Relaxed point defects in Ba4Sb2O (I4mm)

Each is one defect in a periodic cell, named by the atoms that it adds and removes. Nearby atoms may have rearranged, and its site needn't be the most stable one. Unless it was free, the lattice is the bulk crystal's, which may come from another functional.

One O vacancy (Ba32O7Sb16, charge +2), relaxed in r2SCAN:
55
Lattice="-10.5004 0 0 0 -10.5004 0 -5.2502 -5.2502 18.6429" pbc="T T T"
Ba -7.708 -10.499 0.008
Ba -5.252 -7.826 0.008
Ba -10.495 -7.713 0.012
Ba -7.817 -5.26 0.009
Ba -2.672 -5.25 0.007
Ba -0.011 -2.793 0.009
Ba -5.247 -2.679 0.007
Ba -2.787 -0.009 0.012
O -5.248 -10.503 0.325
O -10.495 -5.252 0.324
O -5.245 -5.253 0.459
Sb -7.932 -7.94 2.515
Sb -2.56 -7.943 2.514
Sb -7.937 -2.561 2.51
Sb -2.564 -2.569 2.52
Ba -5.25 -10.502 3.188
Ba -10.502 -5.25 3.187
Ba -5.248 -5.253 3.152
Ba -10.501 -10.503 3.467
Ba -7.853 -7.854 6.017
Ba -2.645 -7.855 6.008
Ba -7.854 -2.645 6.012
Ba -2.647 -2.647 6.015
Sb -5.247 -5.251 6.743
Sb -10.499 -10.502 6.83
Sb -5.249 -10.501 6.759
Sb -10.5 -5.251 6.761
Ba -5.251 -13.116 9.344
Ba -5.25 -7.887 9.345
Ba -13.114 -5.253 9.345
Ba -7.885 -5.252 9.344
Ba -7.866 -10.502 9.352
Ba -2.635 -10.502 9.353
Ba -10.501 -7.867 9.352
Ba -10.501 -2.637 9.352
O -13.128 -13.13 9.714
O -7.875 -13.13 9.717
O -13.128 -7.877 9.718
O -7.874 -7.876 9.713
Sb -5.248 -5.252 11.816
Sb -10.503 -10.505 11.861
Sb -5.251 -10.502 11.851
Sb -10.501 -5.252 11.852
Ba -13.119 -13.122 12.408
Ba -7.883 -13.121 12.41
Ba -13.119 -7.884 12.41
Ba -7.882 -7.884 12.408
Ba -5.25 -5.253 15.14
Ba -10.498 -10.503 15.233
Ba -5.25 -10.506 15.236
Ba -10.493 -5.253 15.234
Sb -13.144 -13.151 16.14
Sb -7.845 -13.16 16.137
Sb -13.15 -7.852 16.14
Sb -7.852 -7.858 16.136

One O vacancy (Ba32O7Sb16, charge +1, atomic moments summing to 0.3 μB), relaxed in r2SCAN:
55
Lattice="-10.5004 0 0 0 -10.5004 0 -5.2502 -5.2502 18.6429" pbc="T T T"
Ba -2.734 -10.498 -0.002
Ba -5.255 -7.844 0.011
Ba -7.839 -5.26 0.01
Ba -2.66 -5.248 0.01
Ba -5.243 -2.664 0.01
O -5.249 -10.504 0.335
O -10.499 -5.253 0.335
O -5.249 -5.254 0.444
Sb -7.917 -7.92 2.536
Sb -2.59 -7.91 2.537
Sb -7.907 -2.595 2.537
Sb -2.583 -2.587 2.537
Ba -5.248 -5.253 3.137
Ba -5.249 -10.503 3.159
Ba -10.498 -5.252 3.159
Ba -10.5 -10.503 3.373
Ba -7.852 -7.854 5.995
Ba -2.642 -7.857 5.995
Ba -7.856 -2.644 5.995
Ba -2.646 -2.648 5.996
Sb -10.499 -10.502 6.813
Sb -5.248 -10.501 6.76
Sb -10.498 -5.251 6.76
Sb -5.248 -5.252 6.76
Ba -10.501 -13.131 9.351
Ba -5.25 -13.128 9.351
Ba -13.128 -10.503 9.351
Ba -7.872 -10.503 9.351
Ba -10.5 -7.875 9.35
Ba -5.25 -7.878 9.351
Ba -13.124 -5.253 9.351
Ba -7.874 -5.253 9.351
O -13.126 -13.13 9.718
O -7.875 -13.129 9.719
O -13.126 -7.878 9.719
O -7.875 -7.878 9.717
Sb -5.25 -5.253 11.838
Sb -10.5 -10.502 11.853
Sb -5.25 -10.503 11.857
Sb -10.499 -5.252 11.857
Ba -13.123 -13.125 12.42
Ba -7.876 -13.125 12.419
Ba -13.123 -7.879 12.419
Ba -7.876 -7.879 12.42
Ba -10.5 -10.501 15.248
Ba -5.25 -5.251 15.229
Ba -5.249 -10.502 15.26
Ba -10.498 -5.25 15.26
Sb -13.127 -13.133 16.122
Sb -7.877 -13.126 16.122
Sb -13.122 -7.881 16.122
Sb -7.869 -7.875 16.122
Ba -5.255 -13.018 18.64
Ba -15.744 -7.989 18.641
Ba -13.014 -5.261 18.64

One Sb vacancy (Ba32O8Sb15, charge +3), relaxed in r2SCAN:
55
Lattice="-10.5004 0 0 0 -10.5004 0 -5.2502 -5.2502 18.6429" pbc="T T T"
Ba -7.875 -10.5 0.007
Ba -10.5 -7.875 0.005
Ba -5.25 -7.888 0.004
Ba -7.889 -5.253 0.006
Ba -2.611 -5.252 0.006
Ba -5.25 -2.61 0.01
Ba -0.002 -2.626 0.006
Ba -2.626 -0.002 0.006
O -5.251 -10.5 0.348
O -10.5 -5.252 0.348
O -10.501 -10.502 0.419
Sb -7.838 -7.839 2.53
Sb -2.658 -7.843 2.534
Sb -7.842 -2.659 2.533
Sb -2.662 -2.662 2.527
Ba -10.503 -10.503 3.074
Ba -5.251 -10.502 3.057
Ba -10.501 -5.251 3.057
Ba -5.25 -5.25 3.297
Ba -7.886 -7.882 5.909
Ba -2.633 -7.866 5.912
Ba -7.871 -2.628 5.911
Ba -2.617 -2.613 5.907
Sb -5.253 -10.499 6.798
Sb -10.504 -5.249 6.799
Sb -5.253 -5.248 6.825
Sb -10.503 -10.497 6.909
Ba -7.764 -10.503 9.263
Ba -2.742 -10.499 9.265
Ba -5.251 -7.868 9.337
Ba -10.504 -7.76 9.265
Ba -2.633 -5.252 9.338
Ba -7.874 -5.247 9.337
Ba -10.501 -2.738 9.265
Ba -5.253 -2.629 9.336
O -13.081 -13.082 9.83
O -7.914 -13.089 9.821
O -13.086 -7.916 9.824
O -7.92 -7.922 9.83
Sb -5.256 -10.498 11.875
Sb -10.504 -5.25 11.874
Sb -5.251 -5.25 11.869
Ba -13.291 -13.289 12.494
Ba -7.704 -13.298 12.519
Ba -13.297 -7.704 12.519
Ba -7.713 -7.711 12.493
Ba -5.249 -10.501 15.335
Ba -10.5 -5.249 15.334
Ba -5.251 -5.249 15.41
Ba -10.501 -10.5 15.729
Sb -13.146 -13.148 16.074
Sb -7.852 -13.145 16.069
Sb -13.143 -7.854 16.068
Sb -7.851 -7.852 16.07
O -10.499 -10.499 18.249

One Sb vacancy (Ba32O8Sb15, charge +1), relaxed in r2SCAN:
55
Lattice="-10.5004 0 0 0 -10.5004 0 -5.2502 -5.2502 18.6429" pbc="T T T"
Ba -7.875 -10.499 0.018
Ba -2.629 -10.503 0.02
Ba -10.499 -7.876 0.02
Ba -5.251 -7.882 0.003
Ba -7.88 -5.252 0.002
Ba -2.623 -5.252 0.004
Ba -10.503 -2.63 0.02
Ba -5.249 -2.624 0.001
O -5.248 -10.504 0.383
O -10.5 -5.253 0.385
O -5.251 -5.253 0.376
O -10.497 -10.504 0.457
Sb -2.621 -7.879 2.538
Sb -7.876 -2.625 2.539
Sb -7.874 -7.878 2.561
Sb -2.624 -2.627 2.562
Ba -5.25 -5.25 3.033
Ba -10.5 -10.501 3.079
Ba -5.248 -10.501 3.087
Ba -10.5 -5.252 3.086
Ba -2.755 -7.746 5.901
Ba -7.749 -2.75 5.904
Ba -7.77 -7.767 5.959
Ba -2.733 -2.729 5.958
Sb -5.251 -10.501 6.77
Sb -10.501 -5.248 6.772
Sb -5.252 -5.247 6.773
Ba -5.255 -13.134 9.378
Ba -7.851 -10.507 9.383
Ba -2.65 -10.497 9.384
Ba -10.504 -7.855 9.383
Ba -5.249 -7.876 9.376
Ba -13.13 -5.258 9.377
Ba -7.871 -5.246 9.378
Ba -10.502 -2.654 9.386
O -13.129 -13.123 9.748
O -7.888 -7.879 9.744
O -7.886 -13.12 9.761
O -13.129 -7.882 9.758
Sb -10.504 -10.5 11.834
Sb -5.255 -10.499 11.864
Sb -5.254 -5.251 11.863
Sb -10.504 -5.25 11.863
Ba -13.136 -13.133 12.456
Ba -7.879 -13.125 12.466
Ba -13.127 -7.877 12.468
Ba -7.872 -7.87 12.455
Ba -10.498 -10.503 15.27
Ba -5.249 -10.501 15.293
Ba -10.499 -5.251 15.295
Ba -5.249 -5.252 15.283
Sb -13.122 -13.131 16.086
Sb -7.872 -13.129 16.09
Sb -13.128 -7.874 16.09
Sb -7.87 -7.879 16.085

One Sb vacancy (Ba32O8Sb15, charge -1), relaxed in r2SCAN:
55
Lattice="-10.5004 0 0 0 -10.5004 0 -5.2502 -5.2502 18.6429" pbc="T T T"
Ba -7.877 -10.504 0.041
Ba -5.249 -7.882 0.029
Ba -7.878 -5.255 0.017
Ba -2.621 -5.253 0.031
Ba -10.501 -2.626 0.045
Ba -5.246 -2.625 0.019
Ba -2.622 -10.504 0.056
Ba -10.501 -7.881 0.053
O -5.248 -10.505 0.406
O -10.499 -5.253 0.41
O -5.251 -5.253 0.405
O -10.496 -10.505 0.498
Sb -7.878 -7.872 2.545
Sb -2.63 -7.872 2.544
Sb -7.877 -2.626 2.54
Sb -2.629 -2.623 2.546
Ba -5.248 -10.514 3.144
Ba -10.49 -5.251 3.144
Ba -5.243 -5.256 3.092
Ba -10.487 -10.514 3.166
Ba -2.697 -7.805 5.94
Ba -7.794 -2.709 5.933
Ba -7.732 -7.733 5.964
Ba -2.768 -2.769 5.963
Sb -5.252 -10.491 6.781
Sb -10.511 -5.25 6.779
Sb -5.255 -5.245 6.774
Ba -7.851 -10.494 9.337
Ba -2.643 -10.513 9.347
Ba -10.488 -7.86 9.345
Ba -10.513 -2.657 9.341
Ba -5.259 -13.129 9.365
Ba -5.244 -7.883 9.359
Ba -13.122 -5.262 9.36
Ba -7.877 -5.242 9.366
O -13.139 -13.135 9.73
O -7.893 -13.114 9.703
O -13.121 -7.889 9.702
O -7.876 -7.869 9.728
Sb -10.503 -10.502 11.812
Sb -5.256 -10.5 11.835
Sb -10.503 -5.251 11.835
Sb -5.25 -5.253 11.848
Ba -13.143 -13.125 12.437
Ba -7.904 -13.1 12.43
Ba -13.123 -7.879 12.428
Ba -7.881 -7.861 12.437
Ba -10.508 -10.491 15.231
Ba -5.265 -10.488 15.275
Ba -10.509 -5.233 15.275
Ba -5.26 -5.239 15.252
Sb -13.115 -13.138 16.097
Sb -7.862 -13.137 16.097
Sb -13.123 -7.878 16.094
Sb -7.86 -7.886 16.094

One Sb vacancy (Ba32O8Sb15, charge +2, atomic moments summing to 0.2 μB), relaxed in r2SCAN:
55
Lattice="-10.5004 0 0 0 -10.5004 0 -5.2502 -5.2502 18.6429" pbc="T T T"
Ba -7.876 -10.499 0.006
Ba -10.499 -7.877 0.006
Ba -0.001 -2.625 0.005
Ba -2.624 -0.001 0.005
O -5.25 -10.5 0.345
O -10.5 -5.251 0.345
O -10.501 -10.502 0.437
Sb -7.836 -7.834 2.534
Sb -2.662 -7.838 2.539
Sb -7.837 -2.662 2.539
Sb -2.664 -2.663 2.533
Ba -10.502 -10.5 3.091
Ba -5.251 -10.499 3.072
Ba -10.501 -5.25 3.072
Ba -5.251 -5.25 3.327
Ba -7.892 -7.889 5.94
Ba -2.615 -7.883 5.941
Ba -7.886 -2.612 5.941
Ba -2.611 -2.608 5.94
Sb -5.251 -10.5 6.801
Sb -10.503 -5.251 6.8
Sb -5.251 -5.251 6.816
Sb -10.503 -10.499 6.852
Ba -5.256 -13.127 9.339
Ba -7.812 -10.504 9.313
Ba -2.694 -10.499 9.313
Ba -5.25 -7.875 9.34
Ba -10.506 -7.81 9.313
Ba -13.129 -5.254 9.339
Ba -7.877 -5.247 9.339
Ba -10.501 -2.692 9.313
O -13.104 -13.103 9.8
O -7.902 -13.104 9.8
O -13.104 -7.901 9.802
O -7.902 -7.902 9.802
Sb -5.253 -10.501 11.887
Sb -10.503 -5.251 11.886
Sb -5.252 -5.25 11.874
Ba -13.239 -13.237 12.469
Ba -7.756 -13.246 12.506
Ba -13.247 -7.754 12.506
Ba -7.765 -7.763 12.471
Ba -5.249 -10.499 15.327
Ba -10.5 -5.248 15.326
Ba -5.25 -5.249 15.362
Ba -10.499 -10.497 15.642
Sb -13.155 -13.154 16.087
Sb -7.846 -13.151 16.081
Sb -13.15 -7.846 16.082
Sb -7.845 -7.845 16.084
O -10.499 -10.498 18.198
Ba -10.502 -13.133 18.629
Ba -13.133 -10.501 18.629
Ba -7.866 -10.498 18.631
Ba -10.499 -7.866 18.631

One Ba vacancy (Ba31O8Sb16, charge -2), loosely relaxed in r2SCAN:
55
Lattice="-10.5004 0 0 0 -10.5004 0 -5.2502 -5.2502 18.6429" pbc="T T T"
Ba -8.041 -10.254 0.01
Ba -2.46 -10.244 0.027
Ba -8.046 -5.511 0.008
Ba -2.451 -5.51 0.037
Ba -10.498 -2.629 0.014
O -5.239 -10.483 0.336
O -5.249 -5.277 0.339
O -10.494 -5.134 0.444
O -10.498 -0.124 0.441
Sb -7.873 -2.624 2.537
Sb -2.626 -2.631 2.537
Sb -7.792 -7.882 2.649
Sb -2.7 -7.876 2.657
Ba -5.23 -10.527 3.01
Ba -10.518 -10.385 3.023
Ba -10.51 -5.363 3.026
Ba -5.242 -5.231 3.012
Ba -7.886 -2.618 5.927
Ba -2.616 -2.628 5.922
Ba -7.832 -7.875 6.014
Ba -2.671 -7.873 5.997
Sb -10.495 -10.498 6.784
Sb -5.255 -10.508 6.799
Sb -10.494 -5.252 6.787
Sb -5.257 -5.244 6.796
Ba -5.251 -13.127 9.34
Ba -7.873 -10.501 9.348
Ba -2.632 -10.502 9.35
Ba -13.128 -5.252 9.347
Ba -7.88 -5.252 9.346
Ba -10.501 -2.634 9.329
Ba -10.5 -7.873 9.356
Ba -5.25 -7.878 9.368
O -13.123 -13.129 9.717
O -7.879 -13.128 9.719
O -13.13 -7.877 9.747
O -7.872 -7.878 9.749
Sb -10.501 -10.507 11.879
Sb -5.253 -10.523 11.89
Sb -10.493 -5.246 11.88
Sb -5.255 -5.233 11.899
Ba -13.097 -13.129 12.435
Ba -7.908 -13.128 12.436
Ba -13.132 -7.873 12.484
Ba -7.87 -7.877 12.484
Ba -5.242 -10.603 15.379
Ba -10.506 -10.475 15.37
Ba -10.499 -5.276 15.372
Ba -5.249 -5.143 15.387
Sb -13.062 -13.134 15.982
Sb -7.935 -13.127 15.972
Sb -13.14 -7.876 16.1
Sb -7.857 -7.88 16.093
Ba -10.493 -13.126 18.62
Ba -10.495 -7.884 18.634

One Ba vacancy (Ba31O8Sb16, charge -1, atomic moments summing to 0.4 μB), relaxed in r2SCAN:
55
Lattice="-10.5004 0 0 0 -10.5004 0 -5.2502 -5.2502 18.6429" pbc="T T T"
Ba -8.043 -10.26 0.003
Ba -2.454 -10.26 -0.002
Ba -8.045 -5.503 -0.001
Ba -2.45 -5.492 0.004
O -5.243 -10.481 0.356
O -5.249 -5.276 0.358
O -10.499 -10.629 0.484
O -10.495 -5.127 0.485
Sb -7.878 -2.618 2.547
Sb -2.619 -2.635 2.546
Sb -7.757 -7.882 2.659
Sb -2.741 -7.873 2.66
Ba -5.242 -10.532 3.021
Ba -5.257 -5.224 3.023
Ba -10.502 -10.393 3.053
Ba -10.497 -5.361 3.054
Ba -7.834 -7.878 6.034
Ba -2.668 -7.872 6.037
Ba -7.886 -2.619 5.958
Ba -2.613 -2.626 5.958
Sb -10.5 -10.498 6.791
Sb -5.25 -10.507 6.8
Sb -10.499 -5.252 6.79
Sb -5.251 -5.246 6.799
Ba -5.251 -13.126 9.347
Ba -10.502 -2.63 9.329
Ba -13.127 -10.504 9.353
Ba -7.875 -10.504 9.354
Ba -10.501 -7.875 9.364
Ba -5.251 -7.88 9.373
Ba -13.12 -5.252 9.352
Ba -7.881 -5.253 9.353
O -13.123 -13.129 9.711
O -7.881 -13.129 9.712
O -13.131 -7.878 9.734
O -7.872 -7.88 9.737
Sb -10.502 -10.495 11.867
Sb -5.249 -10.509 11.892
Sb -10.501 -5.261 11.872
Sb -5.253 -5.246 11.89
Ba -13.097 -13.13 12.427
Ba -7.906 -13.128 12.427
Ba -13.137 -7.875 12.47
Ba -7.864 -7.879 12.47
Ba -5.251 -10.617 15.342
Ba -10.503 -10.487 15.335
Ba -10.496 -5.266 15.341
Ba -5.25 -5.133 15.342
Sb -13.039 -13.131 15.971
Sb -7.952 -13.123 15.971
Sb -13.146 -7.866 16.104
Sb -7.847 -7.885 16.107
Ba -10.502 -13.127 18.573
Ba -10.496 -7.88 18.618
Ba -5.25 -7.877 18.632

One interstitial O atom (Ba32O9Sb16, charge -2), loosely relaxed in r2SCAN:
57
Lattice="-10.5004 0 0 0 -10.5004 0 -5.2502 -5.2502 18.6429" pbc="T T T"
Ba -7.874 -10.5 0.008
Ba -10.483 -7.863 0.019
Ba -5.273 -7.863 0.017
Ba -10.477 -2.635 0.011
Ba -5.27 -2.637 0.018
O -10.493 -10.5 0.268
O -5.254 -10.501 0.269
Ba -7.874 -5.251 0.285
O -5.206 -5.252 0.326
O -10.541 -5.248 0.314
Sb -2.626 -8.059 2.333
Sb -2.624 -2.437 2.33
Sb -7.873 -7.915 2.525
Sb -7.875 -2.583 2.523
Ba -10.556 -10.508 3.074
Ba -5.196 -10.495 3.074
Ba -4.831 -5.26 3.205
Ba -10.918 -5.248 3.205
O -2.622 -5.246 4.54
Ba -2.616 -7.396 5.762
Ba -2.635 -3.098 5.764
Ba -7.873 -7.855 5.919
Ba -7.875 -2.637 5.919
Sb -10.444 -10.489 6.735
Sb -5.307 -10.501 6.732
Sb -5.416 -5.257 6.911
Sb -10.33 -5.245 6.915
Ba -2.618 -10.497 9.096
Ba -10.497 -13.097 9.292
Ba -5.253 -13.103 9.298
Ba -7.874 -10.5 9.326
Ba -10.497 -7.895 9.297
Ba -5.253 -7.898 9.292
Ba -13.124 -5.246 9.414
Ba -7.873 -5.248 9.458
O -13.126 -13.108 9.709
O -13.127 -7.888 9.709
O -7.877 -13.106 9.757
O -7.876 -7.892 9.754
Sb -10.521 -10.496 11.873
Sb -5.232 -10.5 11.867
Sb -10.53 -5.251 11.901
Sb -5.221 -5.252 11.901
Ba -13.125 -13.069 12.394
Ba -7.873 -13.09 12.422
Ba -13.126 -7.927 12.394
Ba -7.874 -7.907 12.42
Ba -10.555 -10.497 15.313
Ba -5.196 -10.497 15.317
Ba -10.533 -5.251 15.313
Ba -5.219 -5.246 15.313
Sb -7.878 -13.106 16.008
Sb -7.877 -7.89 16.011
Sb -13.121 -13.097 16.072
Sb -13.126 -7.903 16.07
Ba -7.873 -10.502 18.519
Ba -7.874 -5.259 18.484

One interstitial Sb atom (Ba32O8Sb17, charge +1), loosely relaxed in r2SCAN:
57
Lattice="-10.5004 0 0 0 -10.5004 0 -5.2502 -5.2502 18.6429" pbc="T T T"
Ba -10.486 -7.913 0.006
Ba -5.25 -7.914 0.032
Ba -2.623 -5.292 0.025
Ba -0.003 -2.644 0
Ba -7.871 -0.026 0.081
O -10.511 -10.534 0.421
O -5.229 -10.538 0.42
O -10.475 -5.279 0.354
O -5.265 -5.271 0.363
Sb -2.616 -7.896 2.461
Sb -7.867 -2.63 2.539
Sb -7.862 -7.912 2.592
Sb -2.615 -2.777 2.559
Ba -10.374 -5.241 3.011
Ba -5.384 -5.201 3.009
Ba -5.169 -10.562 3.11
Ba -10.562 -10.549 3.1
Ba -2.659 -6.694 5.615
Sb -2.584 -9.905 5.723
Ba -7.865 -2.647 5.944
Ba -7.869 -7.761 5.99
Ba -2.578 -2.737 5.974
Sb -5.277 -10.532 6.842
Sb -10.363 -5.129 6.813
Sb -5.399 -5.1 6.836
Sb -10.425 -10.599 6.86
Ba -10.529 -7.827 9.306
Ba -5.201 -7.816 9.347
Ba -5.235 -13.099 9.449
Ba -7.881 -5.203 9.445
Ba -10.478 -13.111 9.479
Ba -7.857 -10.456 9.469
Ba -13.119 -10.434 9.467
Ba -13.109 -5.194 9.506
O -7.866 -7.835 9.724
O -13.11 -13.067 9.824
O -7.852 -13.071 9.836
O -13.106 -7.806 9.873
Sb -10.478 -10.442 11.899
Sb -5.25 -10.436 11.9
Sb -10.492 -5.229 11.91
Sb -5.24 -5.226 11.903
Ba -7.873 -7.827 12.448
Ba -13.124 -13.064 12.506
Ba -7.859 -13.103 12.5
Ba -13.108 -7.85 12.517
Ba -10.465 -10.506 15.318
Ba -5.276 -10.497 15.322
Ba -5.229 -5.261 15.317
Ba -10.509 -5.248 15.319
Sb -13.11 -13.171 16.126
Sb -7.87 -13.156 16.134
Sb -13.121 -7.87 16.129
Sb -7.873 -7.909 16.097
Ba -13.121 -10.53 18.549
Ba -10.488 -7.889 18.627
Ba -7.872 -5.295 18.625

One interstitial Sb atom (Ba32O8Sb17, charge +3), relaxed in r2SCAN:
57
Lattice="-10.5004 0 0 0 -10.5004 0 -5.2502 -5.2502 18.6429" pbc="T T T"
Ba -2.605 -5.249 0.034
O -10.425 -5.259 0.282
O -5.268 -5.242 0.307
O -10.527 -10.5 0.436
O -5.178 -10.499 0.449
Sb -7.834 -7.942 2.493
Sb -7.861 -2.554 2.497
Sb -2.588 -7.685 2.717
Sb -2.562 -2.803 2.697
Ba -10.058 -5.275 2.917
Ba -5.6 -5.223 2.971
Ba -10.406 -10.499 3.093
Ba -5.312 -10.509 3.095
Sb -2.582 -5.252 4.542
Ba -7.872 -7.956 5.946
Ba -7.875 -2.544 5.949
Ba -2.649 -8.221 6.219
Ba -2.667 -2.278 6.198
Sb -10.657 -5.238 6.574
Sb -5.269 -5.249 6.673
Sb -10.472 -10.501 6.778
Sb -5.324 -10.493 6.777
Ba -10.508 -13.112 9.339
Ba -10.508 -7.886 9.346
Ba -5.282 -7.877 9.345
Ba -7.871 -5.248 9.344
Ba -2.67 -5.247 9.271
Ba -5.281 -13.117 9.351
Ba -7.901 -10.498 9.367
Ba -13.14 -10.5 9.503
O -13.143 -13.127 9.635
O -13.142 -7.87 9.625
O -7.897 -13.142 9.708
O -7.897 -7.855 9.708
Sb -10.51 -10.498 11.84
Sb -10.517 -5.247 11.783
Sb -5.281 -5.247 11.798
Sb -5.275 -10.493 11.853
Ba -13.141 -13.16 12.41
Ba -7.891 -13.133 12.425
Ba -7.887 -7.866 12.425
Ba -13.139 -7.835 12.408
Ba -10.458 -10.496 15.237
Ba -5.278 -10.504 15.247
Ba -5.244 -5.256 15.202
Ba -10.5 -5.246 15.197
Sb -13.099 -13.164 16.039
Sb -13.11 -7.84 16.035
Sb -7.864 -13.148 16.119
Sb -7.859 -7.853 16.119
Ba -13.097 -10.501 18.362
Ba -15.702 -13.136 18.574
Ba -10.506 -13.126 18.603
Ba -15.71 -7.872 18.588
Ba -10.507 -7.872 18.586
Ba -13.104 -5.251 18.612
Ba -7.857 -5.251 18.567

One interstitial Sb atom (Ba32O8Sb17, charge -1), loosely relaxed in r2SCAN:
57
Lattice="-10.5004 0 0 0 -10.5004 0 -5.2502 -5.2502 18.6429" pbc="T T T"
Ba -10.505 -7.901 0.039
Ba -10.495 -2.6 0.041
Ba -7.889 -10.507 0.075
Ba -2.609 -10.497 0.078
O -10.5 -5.252 0.349
O -5.25 -5.252 0.321
O -10.499 -10.501 0.437
O -5.249 -10.502 0.43
Sb -7.852 -7.831 2.485
Sb -2.645 -7.827 2.464
Sb -7.854 -2.676 2.463
Sb -2.649 -2.672 2.486
Ba -5.252 -5.252 2.969
Ba -10.502 -5.253 3.057
Ba -5.252 -10.5 3.164
Ba -10.506 -10.5 3.28
Ba -2.857 -7.627 5.842
Ba -7.645 -2.87 5.842
Ba -7.704 -7.613 5.884
Ba -2.8 -2.879 5.884
Sb -11.913 -10.477 6.579
Sb -9.086 -10.518 6.591
Sb -10.5 -5.247 6.723
Sb -5.252 -10.499 6.82
Sb -5.248 -5.249 6.86
Ba -10.489 -12.896 9.059
Ba -10.507 -8.108 9.059
Ba -5.245 -7.812 9.385
Ba -12.963 -5.249 9.429
Ba -8.043 -5.248 9.431
Ba -5.253 -2.687 9.384
Ba -7.689 -10.498 9.61
Ba -2.82 -10.501 9.611
O -13.118 -13.156 9.824
O -7.891 -13.154 9.835
O -13.112 -7.842 9.835
O -7.887 -7.841 9.823
Sb -10.501 -10.5 11.873
Sb -10.504 -5.249 11.922
Sb -5.257 -5.248 11.893
Sb -5.26 -10.499 12.033
Ba -13.068 -13.157 12.456
Ba -7.942 -13.16 12.46
Ba -13.069 -7.84 12.46
Ba -7.939 -7.844 12.455
Ba -10.501 -10.498 15.296
Ba -10.501 -5.248 15.32
Ba -5.25 -5.248 15.288
Ba -5.251 -10.499 15.367
Sb -13.126 -13.147 16.108
Sb -7.873 -13.148 16.115
Sb -13.127 -7.853 16.111
Sb -7.878 -7.852 16.106
Ba -10.493 -13.15 18.623
Ba -13.133 -10.494 18.587
Ba -7.866 -10.513 18.583
Ba -10.51 -7.853 18.624

One interstitial Sb atom (Ba32O8Sb17, charge +2, atomic moments summing to 0.4 μB), relaxed in r2SCAN:
57
Lattice="-10.5004 0 0 0 -10.5004 0 -5.2502 -5.2502 18.6429" pbc="T T T"
Ba -2.575 -5.255 0.025
O -10.387 -5.26 0.302
O -5.238 -5.247 0.347
O -10.494 -10.504 0.43
O -5.163 -10.503 0.441
Sb -7.796 -7.978 2.51
Sb -7.818 -2.528 2.509
Sb -2.567 -7.776 2.594
Sb -2.574 -2.722 2.592
Ba -9.89 -5.274 2.941
Ba -10.397 -10.502 3.109
Ba -5.294 -10.505 3.109
Ba -5.582 -5.227 3.06
Sb -2.409 -5.249 4.107
Ba -7.897 -7.921 6.013
Ba -7.905 -2.573 6.009
Ba -2.732 -8.016 6.167
Ba -2.729 -2.481 6.167
Sb -10.564 -5.242 6.673
Sb -10.555 -10.492 6.77
Sb -5.313 -10.498 6.777
Sb -5.41 -5.249 6.79
Ba -10.537 -13.121 9.33
Ba -10.537 -7.868 9.33
Ba -2.687 -5.245 9.303
Ba -5.314 -13.123 9.361
Ba -7.918 -10.496 9.363
Ba -2.676 -10.495 9.421
Ba -5.314 -7.869 9.359
Ba -7.934 -5.245 9.366
O -13.169 -13.124 9.639
O -13.169 -7.867 9.637
O -7.927 -13.122 9.73
O -7.927 -7.871 9.727
Sb -10.544 -10.494 11.848
Sb -10.562 -5.243 11.823
Sb -5.295 -5.245 11.842
Sb -5.295 -10.494 11.864
Ba -13.159 -13.136 12.396
Ba -7.912 -13.127 12.42
Ba -13.157 -7.857 12.398
Ba -7.912 -7.868 12.42
Ba -10.451 -10.498 15.232
Ba -5.264 -10.5 15.247
Ba -5.232 -5.254 15.219
Ba -10.501 -5.247 15.21
Sb -13.084 -13.158 16.044
Sb -13.095 -7.853 16.045
Sb -7.849 -13.141 16.115
Sb -7.847 -7.862 16.115
Ba -13.059 -10.502 18.38
Ba -15.681 -13.137 18.583
Ba -10.48 -13.124 18.617
Ba -15.685 -7.874 18.597
Ba -10.484 -7.878 18.603
Ba -13.08 -5.256 18.61
Ba -7.837 -5.25 18.572

One interstitial Sb atom (Ba32O8Sb17, charge +4, atomic moments summing to 0.4 μB), relaxed in r2SCAN:
57
Lattice="-10.5004 0 0 0 -10.5004 0 -5.2502 -5.2502 18.6429" pbc="T T T"
Ba -2.606 -5.254 0.004
O -10.43 -5.258 0.273
O -5.269 -5.243 0.294
O -10.538 -10.5 0.451
O -5.166 -10.499 0.46
Sb -7.835 -7.946 2.494
Sb -7.864 -2.551 2.498
Sb -2.565 -2.851 2.744
Sb -2.599 -7.63 2.761
Ba -10.057 -5.27 2.893
Ba -5.624 -5.226 2.931
Ba -10.403 -10.493 3.095
Ba -5.315 -10.51 3.095
Sb -2.594 -5.247 4.573
Ba -7.881 -7.978 5.943
Ba -7.878 -2.517 5.947
Ba -2.661 -2.251 6.238
Ba -2.651 -8.243 6.26
Sb -10.711 -5.234 6.544
Sb -5.175 -5.261 6.631
Sb -10.454 -10.501 6.779
Sb -5.339 -10.493 6.779
Ba -10.507 -13.108 9.347
Ba -10.507 -7.892 9.349
Ba -7.878 -5.248 9.348
Ba -2.654 -5.247 9.316
Ba -5.276 -13.098 9.354
Ba -7.897 -10.499 9.374
Ba -5.28 -7.903 9.359
Ba -13.141 -10.5 9.529
O -13.14 -13.123 9.641
O -13.139 -7.875 9.628
O -7.893 -13.15 9.702
O -7.894 -7.849 9.705
Sb -10.509 -10.5 11.84
Sb -5.296 -5.253 11.771
Sb -10.5 -5.249 11.759
Sb -5.274 -10.496 11.851
Ba -13.141 -13.145 12.415
Ba -7.888 -13.126 12.424
Ba -13.135 -7.852 12.412
Ba -7.888 -7.873 12.425
Ba -10.466 -10.497 15.241
Ba -5.27 -10.5 15.249
Ba -5.238 -5.254 15.19
Ba -10.503 -5.243 15.179
Sb -13.104 -13.166 16.032
Sb -13.113 -7.832 16.033
Sb -7.866 -13.152 16.122
Sb -7.863 -7.851 16.119
Ba -13.099 -10.499 18.342
Ba -7.856 -5.251 18.536
Ba -15.696 -13.136 18.57
Ba -10.512 -13.13 18.592
Ba -15.703 -7.869 18.583
Ba -10.514 -7.87 18.579
Ba -13.105 -5.255 18.606
